Relaxed structures from a DFT study of a neutral Te atom on Si's site in Cl-covered Si(001)-2×1

They can include metastable forms and reference structures, such as a clean host or a free molecule. Learned potentials proposed many of the starting structures, and made any amorphous part.

A slab (Cl16H32Si223Te), relaxed in r2SCAN+rVV10 with the first 64 atoms held:
272
Lattice="15.3748 0 0 0 15.3748 0 0 0 32.5" pbc="T T F"
H 1.133 1.922 6
H 2.711 1.922 6
H 4.977 1.922 6
H 6.554 1.922 6
H 8.82 1.922 6
H 10.398 1.922 6
H 12.664 1.922 6
H 14.242 1.922 6
H 1.133 5.766 6
H 2.711 5.766 6
H 4.977 5.766 6
H 6.554 5.766 6
H 8.82 5.766 6
H 10.398 5.766 6
H 12.664 5.766 6
H 14.242 5.766 6
H 1.133 9.609 6
H 2.711 9.609 6
H 4.977 9.609 6
H 6.554 9.609 6
H 8.82 9.609 6
H 10.398 9.609 6
H 12.664 9.609 6
H 14.242 9.609 6
H 1.133 13.453 6
H 2.711 13.453 6
H 4.977 13.453 6
H 6.554 13.453 6
H 8.82 13.453 6
H 10.398 13.453 6
H 12.664 13.453 6
H 14.242 13.453 6
Si 0 1.922 6.968
Si 3.844 1.922 6.968
Si 7.687 1.922 6.968
Si 11.531 1.922 6.968
Si 0 5.766 6.968
Si 3.844 5.766 6.968
Si 7.687 5.766 6.968
Si 11.531 5.766 6.968
Si 0 9.609 6.968
Si 3.844 9.609 6.968
Si 7.687 9.609 6.968
Si 11.531 9.609 6.968
Si 0 13.453 6.968
Si 3.844 13.453 6.968
Si 7.687 13.453 6.968
Si 11.531 13.453 6.968
Si 0 0 8.327
Si 3.844 0 8.327
Si 7.687 0 8.327
Si 11.531 0 8.327
Si 0 3.844 8.327
Si 3.844 3.844 8.327
Si 7.687 3.844 8.327
Si 11.531 3.844 8.327
Si 0 7.687 8.327
Si 3.844 7.687 8.327
Si 7.687 7.687 8.327
Si 11.531 7.687 8.327
Si 0 11.531 8.327
Si 3.844 11.531 8.327
Si 7.687 11.531 8.327
Si 11.531 11.531 8.327
Si 1.922 0 9.677
Si 5.765 0 9.687
Si 9.609 0 9.68
Si 13.453 0 9.687
Si 1.922 3.844 9.681
Si 5.765 3.844 9.687
Si 9.609 3.843 9.681
Si 13.453 3.843 9.688
Si 1.922 7.688 9.681
Si 5.765 7.687 9.688
Si 9.609 7.687 9.682
Si 13.453 7.687 9.688
Si 1.922 11.531 9.681
Si 5.765 11.532 9.688
Si 9.609 11.532 9.682
Si 13.453 11.531 9.687
Si 1.922 1.92 11.032
Si 5.765 1.922 11.049
Si 9.609 1.921 11.037
Si 13.454 1.921 11.049
Si 1.922 5.766 11.037
Si 5.765 5.766 11.05
Si 9.609 5.765 11.038
Si 13.454 5.765 11.049
Si 1.922 9.609 11.037
Si 5.765 9.61 11.049
Si 9.609 9.61 11.038
Si 13.454 9.609 11.05
Si 1.921 13.455 11.033
Si 5.765 13.454 11.049
Si 9.609 13.454 11.038
Si 13.453 13.453 11.049
Si 0.01 1.919 12.399
Si 3.834 1.92 12.399
Si 7.694 1.92 12.402
Si 11.525 1.92 12.402
Si 0.007 5.766 12.403
Si 3.836 5.766 12.403
Si 7.694 5.765 12.402
Si 11.525 5.765 12.402
Si 0.008 9.609 12.403
Si 3.836 9.61 12.403
Si 7.694 9.61 12.403
Si 11.524 9.611 12.403
Si 0.01 13.455 12.399
Si 3.834 13.456 12.399
Si 7.693 13.455 12.402
Si 11.525 13.455 12.402
Si 0.012 0 13.76
Si 3.831 0 13.76
Si 7.698 0 13.762
Si 11.521 0 13.762
Si 0.016 3.84 13.756
Si 3.828 3.841 13.756
Si 7.696 3.842 13.759
Si 11.523 3.842 13.759
Si 0.011 7.687 13.763
Si 3.833 7.688 13.763
Si 7.696 7.687 13.76
Si 11.522 7.688 13.76
Si 0.015 11.534 13.757
Si 3.828 11.535 13.756
Si 7.696 11.533 13.759
Si 11.522 11.533 13.76
Si 1.922 0 15.143
Si 5.763 0 15.097
Si 9.609 0 15.142
Si 13.455 0 15.097
Si 1.922 3.842 15.145
Si 5.759 3.835 15.089
Si 9.61 3.838 15.139
Si 13.46 3.834 15.089
Si 1.922 7.688 15.147
Si 5.766 7.688 15.102
Si 9.609 7.688 15.139
Si 13.452 7.688 15.102
Si 1.921 11.533 15.145
Si 5.759 11.541 15.09
Si 9.608 11.536 15.14
Si 13.459 11.541 15.09
Si 5.762 1.92 16.449
Si 13.457 1.919 16.449
Si 5.754 5.757 16.441
Si 13.466 5.756 16.44
Si 5.752 9.619 16.441
Si 13.464 9.618 16.441
Si 1.922 1.921 16.515
Si 9.609 1.922 16.513
Si 1.923 5.765 16.516
Si 9.61 5.762 16.505
Si 1.921 9.611 16.516
Si 9.608 9.612 16.506
Si 1.922 13.454 16.515
Si 5.762 13.457 16.45
Si 9.609 13.453 16.515
Si 13.456 13.456 16.45
Si 3.875 1.92 17.844
Si 7.652 1.915 17.837
Si 11.567 1.915 17.837
Si 15.343 1.919 17.845
Si 7.65 5.729 17.817
Si 11.571 5.729 17.816
Si 3.877 5.763 17.848
Si 15.343 5.761 17.847
Si 3.875 9.615 17.848
Si 7.647 9.646 17.817
Si 11.569 9.646 17.818
Si 15.341 9.613 17.848
Si 3.876 13.456 17.845
Si 7.652 13.46 17.838
Si 11.566 13.46 17.839
Si 15.342 13.455 17.845
Si 7.427 7.686 19.065
Si 11.792 7.686 19.064
Si 3.892 0 19.209
Si 7.641 0.001 19.204
Si 11.578 0.001 19.204
Si 15.326 0 19.209
Si 3.888 3.841 19.205
Si 7.632 3.83 19.2
Si 11.587 3.832 19.199
Si 15.331 3.84 19.205
Si 3.883 7.69 19.203
Si 15.335 7.687 19.203
Si 3.888 11.536 19.207
Si 7.632 11.543 19.201
Si 11.585 11.544 19.202
Si 15.329 11.535 19.207
Si 9.61 3.784 20.438
Si 9.608 11.599 20.441
Si 1.922 0 20.471
Si 9.609 0.006 20.463
Si 1.922 3.841 20.473
Si 1.921 7.688 20.476
Te 9.609 7.704 20.53
Si 1.921 11.535 20.473
Si 5.769 -0.001 20.66
Si 13.449 0 20.66
Si 5.762 3.837 20.658
Si 13.456 3.837 20.658
Si 5.729 7.69 20.693
Si 13.489 7.688 20.693
Si 5.763 11.538 20.66
Si 13.455 11.539 20.66
Si 1.922 1.921 21.802
Si 9.611 1.91 21.798
Si 1.922 5.763 21.799
Si 1.921 9.613 21.799
Si 1.921 13.455 21.803
Si 9.607 13.476 21.796
Si 9.609 5.467 21.988
Si 9.609 9.94 22.017
Si 5.771 1.92 22.056
Si 13.448 1.92 22.056
Si 5.76 5.753 22.061
Si 13.457 5.753 22.063
Si 5.762 9.624 22.066
Si 13.456 9.623 22.064
Si 5.772 13.456 22.059
Si 13.445 13.456 22.059
Si 0.096 1.921 23.291
Si 3.748 1.921 23.291
Si 7.794 1.93 23.29
Si 11.426 1.929 23.29
Si 0.103 5.763 23.295
Si 3.74 5.763 23.295
Si 0.103 9.613 23.295
Si 3.739 9.613 23.295
Si 7.796 13.444 23.292
Si 11.421 13.443 23.292
Si 0.094 13.455 23.291
Si 3.748 13.454 23.291
Si 7.746 5.738 23.356
Si 11.472 5.735 23.358
Si 7.741 9.645 23.371
Si 11.477 9.641 23.368
Si 0.713 0.001 24.507
Si 3.13 0 24.507
Si 8.401 0.001 24.496
Si 10.817 -0.001 24.496
Si 0.715 3.839 24.509
Si 3.13 3.839 24.509
Si 0.713 7.688 24.508
Si 3.13 7.688 24.508
Si 8.399 7.688 24.512
Si 10.819 7.686 24.512
Si 0.713 11.537 24.51
Si 3.128 11.537 24.51
Si 8.403 3.826 24.551
Si 10.812 3.824 24.55
Si 10.814 11.55 24.562
Si 8.406 11.552 24.561
Cl 0.006 0.002 26.44
Cl 3.837 0 26.44
Cl 7.695 0.009 26.429
Cl 11.523 0.007 26.429
Cl 0.003 3.845 26.44
Cl 3.84 3.843 26.441
Cl 3.846 7.687 26.438
Cl 15.372 7.688 26.438
Cl 0.002 11.531 26.441
Cl 3.84 11.53 26.441
Cl 7.672 3.773 26.481
Cl 11.541 3.768 26.481
Cl 7.724 7.681 26.457
Cl 11.494 7.68 26.456
Cl 7.673 11.632 26.491
Cl 11.55 11.623 26.491

A slab (Cl16H32Si223Te), relaxed in r2SCAN+rVV10 with the first 64 atoms held:
272
Lattice="15.3748 0 0 0 15.3748 0 0 0 32.5" pbc="T T F"
H 1.133 1.922 6
H 2.711 1.922 6
H 4.977 1.922 6
H 6.554 1.922 6
H 8.82 1.922 6
H 10.398 1.922 6
H 12.664 1.922 6
H 14.242 1.922 6
H 1.133 5.766 6
H 2.711 5.766 6
H 4.977 5.766 6
H 6.554 5.766 6
H 8.82 5.766 6
H 10.398 5.766 6
H 12.664 5.766 6
H 14.242 5.766 6
H 1.133 9.609 6
H 2.711 9.609 6
H 4.977 9.609 6
H 6.554 9.609 6
H 8.82 9.609 6
H 10.398 9.609 6
H 12.664 9.609 6
H 14.242 9.609 6
H 1.133 13.453 6
H 2.711 13.453 6
H 4.977 13.453 6
H 6.554 13.453 6
H 8.82 13.453 6
H 10.398 13.453 6
H 12.664 13.453 6
H 14.242 13.453 6
Si 0 1.922 6.968
Si 3.844 1.922 6.968
Si 7.687 1.922 6.968
Si 11.531 1.922 6.968
Si 0 5.766 6.968
Si 3.844 5.766 6.968
Si 7.687 5.766 6.968
Si 11.531 5.766 6.968
Si 0 9.609 6.968
Si 3.844 9.609 6.968
Si 7.687 9.609 6.968
Si 11.531 9.609 6.968
Si 0 13.453 6.968
Si 3.844 13.453 6.968
Si 7.687 13.453 6.968
Si 11.531 13.453 6.968
Si 0 0 8.327
Si 3.844 0 8.327
Si 7.687 0 8.327
Si 11.531 0 8.327
Si 0 3.844 8.327
Si 3.844 3.844 8.327
Si 7.687 3.844 8.327
Si 11.531 3.844 8.327
Si 0 7.687 8.327
Si 3.844 7.687 8.327
Si 7.687 7.687 8.327
Si 11.531 7.687 8.327
Si 0 11.531 8.327
Si 3.844 11.531 8.327
Si 7.687 11.531 8.327
Si 11.531 11.531 8.327
Si 5.765 -0.001 9.688
Si 1.921 3.844 9.683
Si 5.766 3.843 9.688
Si 9.609 3.843 9.682
Si 13.454 3.844 9.688
Si 1.921 7.688 9.683
Si 5.766 7.689 9.688
Si 9.609 7.689 9.682
Si 13.454 7.688 9.688
Si 1.92 11.534 9.681
Si 5.765 11.533 9.688
Si 9.608 11.533 9.682
Si 13.456 11.536 9.684
Si 1.92 15.373 9.681
Si 9.609 15.373 9.682
Si 13.456 15.37 9.683
Si 1.917 1.919 11.035
Si 5.764 1.92 11.047
Si 9.612 1.919 11.036
Si 13.463 1.914 11.037
Si 1.919 5.766 11.041
Si 5.764 5.766 11.048
Si 9.61 5.766 11.037
Si 13.452 5.766 11.05
Si 1.917 9.613 11.036
Si 5.763 9.612 11.048
Si 9.61 9.613 11.037
Si 13.46 9.617 11.039
Si 1.918 13.453 11.04
Si 9.606 13.453 11.041
Si 5.763 13.454 11.051
Si 13.451 13.453 11.051
Si 0.006 1.922 12.405
Si 3.831 1.914 12.395
Si 7.693 1.917 12.398
Si 11.539 1.906 12.383
Si 0.004 5.767 12.409
Si 3.837 5.768 12.405
Si 7.693 5.766 12.401
Si 11.523 5.766 12.405
Si 0.005 9.612 12.406
Si 3.83 9.62 12.397
Si 7.691 9.615 12.401
Si 11.536 9.625 12.386
Si 0.004 13.454 12.406
Si 3.833 13.454 12.405
Si 7.69 13.453 12.405
Si 11.522 13.454 12.405
Si 11.539 3.826 13.739
Si 11.537 7.705 13.742
Si 0.005 0.002 13.767
Si 3.826 0 13.766
Si 7.692 0.002 13.767
Si 11.52 -0.001 13.762
Si 0.008 3.843 13.769
Si 3.819 3.838 13.754
Si 7.695 3.838 13.754
Si 0.007 7.692 13.77
Si 3.818 7.697 13.755
Si 7.694 7.693 13.758
Si 0.005 11.533 13.768
Si 3.826 11.536 13.767
Si 7.691 11.531 13.768
Si 11.518 11.533 13.765
Si 1.916 0.002 15.15
Si 13.448 0.001 15.108
Si 5.756 3.809 15.079
Si 9.628 3.794 15.095
Si 13.45 3.843 15.108
Si 5.754 7.726 15.08
Si 9.626 7.733 15.1
Si 13.448 7.693 15.109
Si 5.757 11.537 15.107
Si 9.603 11.535 15.145
Si 13.447 11.534 15.108
Si 5.758 15.372 15.106
Si 9.606 15.37 15.142
Si 1.92 3.846 15.153
Si 1.918 7.694 15.154
Si 1.915 11.536 15.151
Si 5.534 5.766 16.314
Si 9.903 5.759 16.284
Si 1.91 1.924 16.521
Si 5.748 1.914 16.462
Si 9.604 1.915 16.512
Si 13.448 1.922 16.459
Si 1.907 5.771 16.521
Si 13.466 5.769 16.456
Si 1.909 9.616 16.523
Si 5.749 9.62 16.462
Si 9.6 9.617 16.516
Si 13.446 9.614 16.461
Si 1.914 13.456 16.521
Si 5.756 13.456 16.465
Si 9.602 13.454 16.517
Si 13.445 13.456 16.461
Si 7.646 1.882 17.833
Si 11.554 1.922 17.847
Si 11.552 9.616 17.848
Si 7.643 9.662 17.839
Si 11.553 13.457 17.848
Si 3.858 1.922 17.856
Si 15.334 1.925 17.855
Si 3.826 5.773 17.885
Te 7.675 5.781 17.856
Si 11.607 5.769 17.863
Si 15.341 5.771 17.86
Si 3.859 9.619 17.858
Si 15.333 9.615 17.857
Si 3.864 13.458 17.854
Si 7.649 13.459 17.851
Si 15.335 13.457 17.854
Si 3.873 0.003 19.219
Si 11.564 0.003 19.21
Si 15.318 0.004 19.216
Si 3.864 3.841 19.222
Si 11.567 3.844 19.211
Si 15.316 3.846 19.215
Si 3.864 7.703 19.227
Si 11.565 7.696 19.212
Si 15.313 7.694 19.218
Si 3.872 11.54 19.22
Si 11.563 11.537 19.211
Si 15.317 11.536 19.217
Si 7.627 11.551 19.224
Si 7.629 15.368 19.222
Si 7.614 3.61 19.387
Si 7.609 7.957 19.414
Si 1.907 0.005 20.488
Si 9.6 0.006 20.48
Si 1.901 3.847 20.491
Si 9.628 3.839 20.514
Si 1.898 7.7 20.494
Si 9.628 7.709 20.521
Si 1.906 11.538 20.487
Si 9.599 11.537 20.482
Si 5.748 0.008 20.67
Si 13.438 0.005 20.662
Si 5.705 3.836 20.712
Si 13.438 3.847 20.665
Si 5.699 7.717 20.723
Si 13.436 7.695 20.666
Si 5.745 11.538 20.672
Si 13.436 11.536 20.662
Si 1.907 1.924 21.822
Si 9.604 1.913 21.831
Si 1.903 5.773 21.816
Si 9.589 5.772 21.822
Si 1.906 9.623 21.825
Si 9.61 9.634 21.838
Si 1.901 13.459 21.818
Si 9.594 13.459 21.811
Si 5.734 1.912 22.09
Si 13.438 1.924 22.059
Si 5.738 5.774 22.083
Si 13.434 5.771 22.056
Si 5.729 9.638 22.098
Si 13.437 9.618 22.061
Si 5.739 13.461 22.067
Si 13.43 13.459 22.054
Si 0.077 1.928 23.304
Si 3.716 1.918 23.332
Si 7.768 1.929 23.308
Si 11.43 1.92 23.318
Si 0.074 5.774 23.304
Si 3.718 5.774 23.319
Si 7.765 5.774 23.312
Si 11.42 5.771 23.307
Si 0.076 9.621 23.306
Si 3.712 9.633 23.338
Si 7.769 9.621 23.308
Si 11.435 9.628 23.328
Si 0.067 13.462 23.299
Si 3.719 13.46 23.316
Si 7.766 13.46 23.299
Si 11.417 13.46 23.305
Si 0.677 0.004 24.521
Si 3.09 -0.001 24.537
Si 8.385 0.005 24.519
Si 10.802 0.002 24.528
Si 3.101 3.849 24.532
Si 8.386 3.849 24.522
Si 10.803 3.848 24.521
Si 0.687 3.852 24.52
Si 0.685 7.697 24.52
Si 3.099 7.699 24.533
Si 8.387 7.699 24.521
Si 10.805 7.697 24.522
Si 0.672 11.547 24.526
Si 8.385 11.542 24.522
Si 10.804 11.546 24.535
Si 3.083 11.551 24.544
Cl 7.668 0.004 26.448
Cl 15.328 0.008 26.448
Cl 15.313 11.546 26.45
Cl 3.805 3.853 26.466
Cl 7.676 3.854 26.454
Cl 11.504 3.852 26.456
Cl 15.347 3.851 26.45
Cl 3.801 7.689 26.468
Cl 7.678 7.694 26.454
Cl 11.501 7.684 26.459
Cl 15.345 7.696 26.45
Cl 7.665 11.547 26.45
Cl 3.785 11.551 26.479
Cl 11.49 11.563 26.475
Cl 3.792 15.371 26.472
Cl 11.494 15.368 26.466

A slab (Cl16H32Si223Te), relaxed in r2SCAN+rVV10 with the first 64 atoms held:
272
Lattice="15.3748 0 0 0 15.3748 0 0 0 32.5" pbc="T T F"
H 1.133 1.922 6
H 2.711 1.922 6
H 4.977 1.922 6
H 6.554 1.922 6
H 8.82 1.922 6
H 10.398 1.922 6
H 12.664 1.922 6
H 14.242 1.922 6
H 1.133 5.766 6
H 2.711 5.766 6
H 4.977 5.766 6
H 6.554 5.766 6
H 8.82 5.766 6
H 10.398 5.766 6
H 12.664 5.766 6
H 14.242 5.766 6
H 1.133 9.609 6
H 2.711 9.609 6
H 4.977 9.609 6
H 6.554 9.609 6
H 8.82 9.609 6
H 10.398 9.609 6
H 12.664 9.609 6
H 14.242 9.609 6
H 1.133 13.453 6
H 2.711 13.453 6
H 4.977 13.453 6
H 6.554 13.453 6
H 8.82 13.453 6
H 10.398 13.453 6
H 12.664 13.453 6
H 14.242 13.453 6
Si 0 1.922 6.968
Si 3.844 1.922 6.968
Si 7.687 1.922 6.968
Si 11.531 1.922 6.968
Si 0 5.766 6.968
Si 3.844 5.766 6.968
Si 7.687 5.766 6.968
Si 11.531 5.766 6.968
Si 0 9.609 6.968
Si 3.844 9.609 6.968
Si 7.687 9.609 6.968
Si 11.531 9.609 6.968
Si 0 13.453 6.968
Si 3.844 13.453 6.968
Si 7.687 13.453 6.968
Si 11.531 13.453 6.968
Si 0 0 8.327
Si 3.844 0 8.327
Si 7.687 0 8.327
Si 11.531 0 8.327
Si 0 3.844 8.327
Si 3.844 3.844 8.327
Si 7.687 3.844 8.327
Si 11.531 3.844 8.327
Si 0 7.687 8.327
Si 3.844 7.687 8.327
Si 7.687 7.687 8.327
Si 11.531 7.687 8.327
Si 0 11.531 8.327
Si 3.844 11.531 8.327
Si 7.687 11.531 8.327
Si 11.531 11.531 8.327
Si 1.923 0 9.683
Si 5.765 0.001 9.69
Si 9.611 -0.001 9.686
Si 13.453 -0.001 9.69
Si 1.922 3.842 9.683
Si 5.761 3.83 9.681
Si 9.613 3.828 9.676
Si 13.454 3.841 9.69
Si 1.923 7.688 9.687
Si 5.764 7.689 9.683
Si 9.61 7.686 9.682
Si 13.453 7.686 9.693
Si 1.922 11.534 9.683
Si 5.761 11.548 9.678
Si 9.613 11.544 9.678
Si 13.453 11.53 9.691
Si 1.924 1.921 11.043
Si 1.916 5.763 11.042
Si 5.726 5.756 11.025
Si 9.648 5.754 11.016
Si 1.914 9.613 11.041
Si 5.721 9.624 11.018
Si 9.644 9.619 11.019
Si 1.924 13.454 11.044
Si 5.768 1.92 11.06
Si 9.616 1.918 11.05
Si 13.457 1.92 11.055
Si 13.459 5.763 11.054
Si 13.456 9.608 11.056
Si 5.767 13.456 11.06
Si 9.615 13.455 11.05
Si 13.457 13.453 11.055
Si 7.689 5.531 12.248
Si 7.677 9.849 12.242
Si 0.01 1.921 12.411
Si 3.839 1.918 12.411
Si 7.699 1.908 12.412
Si 11.533 1.918 12.414
Si 0.01 5.764 12.415
Si 3.826 5.757 12.412
Si 11.535 5.76 12.414
Si 0.006 9.609 12.414
Si 3.826 9.618 12.409
Si 11.535 9.611 12.417
Si 0.01 13.452 12.411
Si 3.837 13.457 12.412
Si 7.698 13.467 12.412
Si 11.531 13.454 12.414
Si 0.015 -0.001 13.774
Si 3.838 0 13.777
Si 7.705 0 13.786
Si 0.015 3.841 13.773
Si 3.834 3.837 13.775
Si 7.705 3.798 13.799
Si 11.531 3.838 13.778
Si 0.021 7.686 13.772
Si 3.794 7.689 13.752
Te 7.731 7.69 13.793
Si 11.582 7.684 13.764
Si 0.014 11.532 13.772
Si 3.834 11.537 13.775
Si 11.531 11.534 13.778
Si 7.702 11.576 13.798
Si 11.53 15.373 13.778
Si 5.769 0.001 15.119
Si 13.461 -0.002 15.119
Si 5.765 3.833 15.119
Si 13.464 3.839 15.12
Si 13.48 7.686 15.126
Si 5.765 11.539 15.121
Si 13.464 11.531 15.12
Si 1.927 -0.001 15.158
Si 1.924 3.841 15.159
Si 9.623 3.834 15.167
Si 1.919 7.686 15.165
Si 1.924 11.534 15.158
Si 9.622 11.537 15.164
Si 9.621 15.371 15.163
Si 5.537 7.692 15.283
Si 9.931 7.678 15.396
Si 1.929 1.919 16.53
Si 5.773 1.917 16.477
Si 9.624 1.914 16.538
Si 13.463 1.918 16.472
Si 5.768 5.726 16.506
Si 1.932 5.76 16.529
Si 13.464 5.76 16.472
Si 1.931 9.613 16.529
Si 13.462 9.611 16.472
Si 5.765 9.651 16.509
Si 1.929 13.454 16.529
Si 5.771 13.457 16.477
Si 9.621 13.454 16.535
Si 13.462 13.452 16.473
Si 9.643 5.711 16.586
Si 9.641 9.653 16.581
Si 3.88 1.919 17.865
Si 7.668 1.92 17.862
Si 11.578 1.917 17.868
Si 15.353 1.919 17.863
Si 11.596 5.746 17.891
Si 3.871 5.755 17.88
Si 7.67 5.757 17.875
Si 15.355 5.759 17.863
Si 3.869 9.62 17.882
Si 7.668 9.613 17.874
Si 11.593 9.625 17.889
Si 15.353 9.612 17.862
Si 7.666 13.45 17.862
Si 3.878 13.455 17.865
Si 11.576 13.453 17.868
Si 15.353 13.451 17.863
Si 3.897 -0.001 19.227
Si 3.895 3.831 19.239
Si 7.658 3.835 19.232
Si 11.608 3.825 19.248
Si 15.343 3.838 19.227
Si 3.901 7.687 19.226
Si 7.656 7.685 19.228
Si 11.59 7.686 19.226
Si 15.341 7.685 19.22
Si 3.892 11.543 19.24
Si 7.654 11.535 19.23
Si 11.602 11.545 19.248
Si 15.341 11.532 19.227
Si 7.653 15.372 19.224
Si 11.59 15.373 19.228
Si 15.34 15.373 19.225
Si 1.931 -0.001 20.494
Si 1.929 3.836 20.502
Si 9.628 3.837 20.495
Si 1.932 7.686 20.49
Si 9.625 7.685 20.493
Si 1.927 11.537 20.502
Si 9.624 11.533 20.496
Si 9.621 15.373 20.491
Si 5.777 -0.001 20.674
Si 5.779 3.838 20.679
Si 13.478 3.83 20.693
Si 5.778 7.685 20.676
Si 13.466 7.685 20.676
Si 5.777 11.533 20.679
Si 13.476 11.538 20.691
Si 13.467 15.372 20.68
Si 1.93 1.915 21.829
Si 9.623 1.916 21.823
Si 1.932 5.764 21.82
Si 9.623 5.762 21.818
Si 1.933 9.608 21.82
Si 9.622 9.608 21.818
Si 1.929 13.457 21.83
Si 9.621 13.454 21.822
Si 5.779 1.917 22.071
Si 13.474 1.912 22.082
Si 5.779 5.762 22.068
Si 13.469 5.763 22.071
Si 5.779 9.608 22.067
Si 13.469 9.607 22.071
Si 5.778 13.454 22.07
Si 13.474 13.457 22.081
Si 0.112 1.913 23.328
Si 3.761 1.917 23.312
Si 7.798 1.917 23.312
Si 11.449 1.916 23.312
Si 0.11 5.765 23.313
Si 3.76 5.763 23.307
Si 7.798 5.763 23.307
Si 11.448 5.762 23.308
Si 0.111 9.607 23.313
Si 3.761 9.606 23.307
Si 7.797 9.608 23.308
Si 11.448 9.607 23.307
Si 0.112 13.459 23.328
Si 3.761 13.453 23.311
Si 7.796 13.454 23.312
Si 11.448 13.452 23.31
Si 0.728 3.843 24.529
Si 3.145 3.842 24.523
Si 8.415 3.841 24.523
Si 10.832 3.84 24.523
Si 0.73 7.686 24.527
Si 3.146 7.685 24.523
Si 8.415 7.685 24.521
Si 10.831 7.685 24.521
Si 0.73 11.529 24.528
Si 3.147 11.528 24.523
Si 8.414 11.53 24.523
Si 10.831 11.529 24.522
Si 0.737 15.373 24.548
Si 3.152 15.372 24.533
Si 8.415 15.373 24.53
Si 10.832 15.371 24.528
Cl 3.875 -0.001 26.46
Cl 7.712 0 26.465
Cl 0.027 3.849 26.464
Cl 3.856 3.845 26.455
Cl 7.708 3.843 26.456
Cl 11.538 3.842 26.456
Cl 0.026 7.687 26.462
Cl 3.857 7.685 26.454
Cl 7.708 7.685 26.455
Cl 11.539 7.685 26.454
Cl 0.029 11.523 26.464
Cl 3.857 11.526 26.455
Cl 7.709 11.529 26.457
Cl 11.538 11.526 26.455
Cl 0.04 15.373 26.484
Cl 11.543 15.37 26.46
